Relaxed crystal structures

K3Au4Te4 (P-6m2), relaxed in r2SCAN:
{"group": "P-6m2", "cell": {"a": 9.228, "c": 5.128}, "sites": [["K", "3j", 0.5013, 0.4987, 0], ["Au", "1f", "2/3", "1/3", 0.5], ["Au", "3k", 0.1662, 0.8338, 0.5], ["Te", "1d", "1/3", "2/3", 0.5], ["Te", "3k", 0.8338, 0.1662, 0.5]]}

KAuTe (R32), relaxed in r2SCAN:
{"group": "R32", "cell": {"a": 8.292, "c": 15.214}, "sites": [["Au", "9d", 0.2474, 0, 0], ["Te", "9d", 0.6427, 0, 0], ["K", "6c", 0, 0, 0.1777], ["K", "3b", 0, 0, 0.5]]}

KAuTe (Imma), relaxed in r2SCAN:
{"group": "Imma", "cell": {"a": 10.05, "b": 5.791, "c": 7.267}, "sites": [["Au", "4a", 0, 0, 0], ["Te", "4e", 0, 0.25, 0.3021], ["K", "4d", 0.25, 0.25, 0.75]]}

KPt2Te3 (R-3m), relaxed in PBE:
{"group": "R-3m", "cell": {"a": 8.082, "c": 20.092}, "sites": [["Pt", "3a", 0, 0, 0], ["Pt", "9e", 0.5, 0, 0], ["Te", "18h", 0.1712, 0.8288, 0.0645], ["K", "6c", 0, 0, 0.2107]]}

KPt2Te2 (I4/mmm), relaxed in PBE:
{"group": "I4/mmm", "cell": {"a": 4.55, "c": 12.967}, "sites": [["K", "2a", 0, 0, 0], ["Pt", "4d", 0, 0.5, 0.25], ["Te", "4e", 0, 0, 0.3617]]}

KAuTe (R3m), relaxed in r2SCAN:
{"group": "R3m", "cell": {"a": 4.699, "c": 16.03}, "sites": [["Au", "3a", 0, 0, 0], ["K", "3a", 0, 0, 0.1987], ["Te", "3a", 0, 0, 0.6838]]}
